Relaxed structures: CaSc2CO2

One point defect at a time was put into CaSc2CO2: C vacancy; O vacancy; Ca vacancy. The perfect cell has 30 atoms. Its lattice was held, and the atoms relaxed.

A neutral C vacancy in CaSc2CO2 (I4/mmm), 30-atom cell, relaxed in PBE (Quantum ESPRESSO):
{"group": "I4/m", "cell": {"a": 8.744, "c": 11.924}, "sites": [["C", "8h", 0.1112, 0.6863, 0.5], ["Ca", "2b", 0, 0, 0.5], ["Ca", "8h", 0.1068, 0.6857, 0], ["O", "4d", 0, 0.5, 0.25], ["O", "16i", 0.0997, 0.2034, 0.2625], ["Sc", "4e", 0, 0, 0.2153], ["Sc", "16i", 0.1052, 0.6946, 0.3222]]}

A neutral O vacancy in CaSc2CO2 (I4/mmm), 30-atom cell, relaxed in PBE (Quantum ESPRESSO):
{"group": "I-4", "cell": {"a": 8.744, "c": 11.924}, "sites": [["C", "2b", 0, 0, 0.5], ["C", "8g", 0.0998, 0.7016, 0.0015], ["Ca", "2a", 0, 0, 0], ["Ca", "8g", 0.0969, 0.6973, 0.5034], ["O", "2c", 0, 0.5, 0.25], ["O", "8g", 0.0982, 0.1992, 0.2503], ["O", "8g", 0.0987, 0.2047, 0.749], ["Sc", "4e", 0, 0, 0.3213], ["Sc", "8g", 0.101, 0.703, 0.8228], ["Sc", "8g", 0.1013, 0.7005, 0.1809]]}

A neutral Ca vacancy in CaSc2CO2 (I4/mmm), 30-atom cell, spin-polarized, relaxed in PBE (Quantum ESPRESSO):
{"group": "I4/m", "cell": {"a": 8.744, "c": 11.924}, "sites": [["C", "2a", 0, 0, 0], ["C", "8h", 0.1173, 0.671, 0.5], ["Ca", "8h", 0.1046, 0.7041, 0], ["O", "4d", 0, 0.5, 0.25], ["O", "16i", 0.1009, 0.2012, 0.2535], ["Sc", "4e", 0, 0, 0.1854], ["Sc", "16i", 0.1006, 0.6988, 0.3222]]}
